Relaxed point defects in NaBaSn (Imm2)

Each is one defect in a periodic cell, named by the atoms that it adds and removes. Nearby atoms may have rearranged, and its site needn't be the most stable one. Unless it was free, the lattice is the bulk crystal's, which may come from another functional.

One interstitial Co atom (Ba16CoNa16Sn16, charge -3, atomic moments summing to 1.9 μB), relaxed in r2SCAN:
49
Lattice="0 -8.0871 -9.4075 0 8.0871 -9.4075 11.0916 -8.0871 0" pbc="T T T"
Sn 8.352 -6.452 -17.206
Sn 2.774 -1.689 -17.219
Ba 5.479 -3.976 -15.929
Ba 0.043 0 -15.394
Na 2.811 -5.909 -14.073
Na 8.281 -5.844 -14.106
Na 2.793 -2.264 -14.08
Na 8.274 -2.268 -14.104
Sn 11.076 -10.581 -12.531
Sn 11.072 -5.599 -12.521
Sn 5.548 -5.527 -12.525
Sn 5.542 -1.945 -12.484
Co 5.478 -8.033 -12.313
Ba 2.612 -8.086 -11.072
Ba 8.448 -8.085 -11.115
Ba 2.727 -0.006 -11.099
Ba 8.364 -0.009 -11.116
Ba 8.238 -12.185 -10.691
Ba 2.845 -3.991 -10.674
Ba 8.263 -3.991 -10.678
Ba 2.868 3.987 -10.687
Na 5.537 -9.709 -9.483
Na 5.542 -6.423 -9.496
Na 0.005 -6.238 -9.372
Na 0.001 -1.852 -9.389
Na 0.007 1.85 -9.382
Na 0.009 6.225 -9.374
Na 5.552 -1.733 -9.337
Na 5.557 1.692 -9.344
Sn 8.339 -9.753 -7.831
Sn 2.783 -6.401 -7.815
Sn 8.34 -6.431 -7.834
Sn 2.774 -1.67 -7.778
Sn 8.35 -1.643 -7.793
Sn 2.777 1.67 -7.784
Ba 11.09 -12.131 -6.493
Ba 5.48 -4.112 -6.486
Ba 11.09 -4.053 -6.492
Ba 5.559 -8.091 -6.095
Ba 5.571 0.011 -6.08
Ba 0.002 -0.004 -6.001
Na 2.785 -5.841 -4.674
Na 8.278 -5.842 -4.693
Na 2.806 -2.186 -4.667
Na 8.291 -2.241 -4.697
Sn 5.538 -6.179 -3.076
Sn 0.012 -2.498 -3.117
Sn 5.549 -2.455 -3.107
Sn 0.006 2.491 -3.103

One interstitial Co atom (Ba16CoNa16Sn16, charge -2, atomic moments summing to 1.6 μB), loosely relaxed in r2SCAN:
49
Lattice="0 -8.0871 -9.4075 0 8.0871 -9.4075 11.0916 -8.0871 0" pbc="T T T"
Sn 8.343 -6.498 -17.219
Sn 2.768 -1.617 -17.221
Ba 5.508 -3.971 -15.884
Ba 0.039 -0.002 -15.372
Na 2.819 -5.897 -14.074
Na 8.266 -5.886 -14.092
Na 2.78 -2.279 -14.072
Na 8.298 -2.294 -14.078
Sn 11.075 -10.582 -12.535
Sn 11.07 -5.6 -12.528
Sn 5.552 -5.517 -12.512
Sn 5.54 -2.053 -12.486
Co 5.524 -8.032 -12.352
Ba 2.769 -0.009 -11.155
Ba 8.306 -0.013 -11.163
Ba 2.603 -8.105 -11.112
Ba 8.463 -8.094 -11.121
Ba 8.263 -12.169 -10.673
Ba 2.837 -4.01 -10.663
Ba 8.277 -4.009 -10.673
Ba 2.848 4.007 -10.664
Na 5.538 -9.693 -9.47
Na 5.542 -6.426 -9.488
Na 11.084 -14.382 -9.392
Na 0.005 -1.794 -9.398
Na 11.086 -1.796 -9.395
Na 5.549 1.719 -9.352
Na 0.011 1.798 -9.392
Na 5.544 -1.747 -9.35
Sn 8.331 -9.696 -7.819
Sn 2.779 -6.48 -7.819
Sn 8.329 -6.485 -7.826
Sn 2.76 -1.608 -7.795
Sn 8.339 -1.6 -7.807
Sn 2.763 1.608 -7.798
Ba 11.086 -12.133 -6.487
Ba 5.508 -4.125 -6.466
Ba 11.089 -4.047 -6.485
Ba 5.565 -0.008 -6.112
Ba 5.56 -8.093 -6.037
Ba 11.085 -8.094 -5.968
Na 2.775 -5.824 -4.668
Na 8.302 -5.817 -4.672
Na 2.81 -2.193 -4.673
Na 8.279 -2.2 -4.687
Sn 5.538 -6.051 -3.079
Sn 0.022 -2.5 -3.118
Sn 5.553 -2.454 -3.1
Sn 0.017 2.489 -3.109

One interstitial Co atom (Ba16CoNa16Sn16, atomic moments summing to 2.3 μB), relaxed in r2SCAN:
49
Lattice="0 -8.0871 -9.4075 0 8.0871 -9.4075 11.0916 -8.0871 0" pbc="T T T"
Sn 8.335 -6.53 -17.254
Sn 2.78 -1.561 -17.203
Ba 5.542 -3.976 -15.927
Ba 0.034 -0.002 -15.35
Na 2.825 -5.933 -14.082
Na 8.294 -5.904 -14.105
Na 2.766 -2.329 -14.068
Na 8.333 -2.328 -14.077
Sn 11.077 -10.575 -12.519
Sn 5.566 -5.585 -12.532
Sn 11.069 -5.6 -12.512
Sn 5.554 -2.403 -12.512
Co 5.497 -8.093 -12.34
Ba 2.759 0.003 -11.212
Ba 8.307 -0.003 -11.208
Ba 2.589 -8.086 -11.132
Ba 8.439 -8.087 -11.133
Ba 8.33 -12.135 -10.623
Ba 2.784 -4.04 -10.629
Ba 8.325 -4.043 -10.625
Ba 2.79 4.04 -10.631
Na 5.525 -9.695 -9.484
Na 5.53 -6.489 -9.483
Na 11.081 -9.845 -9.378
Na 0.004 -6.324 -9.371
Na 11.079 -6.327 -9.38
Na 11.087 -1.772 -9.378
Na 5.536 -1.73 -9.399
Na 5.543 1.748 -9.397
Sn 8.298 -9.65 -7.802
Sn 2.785 -6.523 -7.799
Sn 8.299 -6.528 -7.808
Sn 2.753 -1.553 -7.831
Sn 8.328 -1.562 -7.836
Sn 2.757 1.557 -7.837
Ba 5.539 -4.111 -6.526
Ba 0.005 -4.036 -6.451
Ba 0.012 4.039 -6.459
Ba 5.543 0.004 -6.107
Ba 5.547 -8.086 -5.919
Ba 11.072 -8.086 -5.944
Na 2.758 -5.752 -4.668
Na 8.333 -5.751 -4.674
Na 2.827 -2.151 -4.674
Na 8.292 -2.187 -4.692
Sn 5.548 -5.684 -3.103
Sn 0.03 -2.492 -3.107
Sn 5.568 -2.511 -3.128
Sn 0.028 2.492 -3.099

One interstitial Co atom (Ba16CoNa16Sn16, charge +2, atomic moments summing to 1.4 μB), loosely relaxed in r2SCAN:
49
Lattice="0 -8.0871 -9.4075 0 8.0871 -9.4075 11.0916 -8.0871 0" pbc="T T T"
Sn 8.323 -6.539 -17.256
Sn 2.802 -1.55 -17.203
Ba 5.555 -3.966 -16.074
Ba 0.016 -0.005 -15.326
Na 2.836 -5.903 -14.099
Na 8.286 -5.911 -14.114
Na 2.747 -2.388 -14.078
Na 8.337 -2.391 -14.083
Sn 11.054 -10.588 -12.512
Sn 11.037 -5.585 -12.507
Sn 5.559 -2.572 -12.527
Co 5.554 -8.086 -12.364
Sn 5.601 -5.63 -12.432
Ba 2.749 -0.011 -11.232
Ba 8.339 -0.01 -11.222
Ba 2.589 -8.082 -11.136
Ba 8.493 -8.057 -11.132
Ba 2.721 -4.038 -10.556
Ba 2.7 4.029 -10.58
Ba 8.387 -12.134 -10.543
Ba 8.369 -4.038 -10.534
Na 5.527 -9.648 -9.489
Na 5.549 -1.694 -9.45
Na 5.545 1.696 -9.458
Na 11.069 -9.807 -9.364
Na 5.548 -6.551 -9.407
Na 11.089 -6.367 -9.359
Na 0.023 6.351 -9.364
Na 0.014 -6.366 -9.345
Sn 2.768 -1.534 -7.88
Sn 2.784 1.548 -7.86
Sn 8.28 -9.634 -7.791
Sn 2.793 -6.54 -7.785
Sn 8.313 -6.535 -7.772
Sn 8.33 -1.542 -7.846
Ba 5.551 -4.117 -6.641
Ba 11.078 -12.139 -6.465
Ba 0.005 4.043 -6.455
Ba 5.556 -0.019 -6.125
Ba 11.064 -8.077 -5.918
Ba 5.541 -8.081 -5.829
Na 2.729 -5.688 -4.668
Na 8.344 -5.698 -4.66
Na 2.758 -2.173 -4.746
Na 8.3 -2.19 -4.712
Sn 5.502 -2.448 -3.197
Sn 5.54 -5.505 -3.122
Sn 0.015 -2.505 -3.105
Sn 0.034 2.501 -3.087
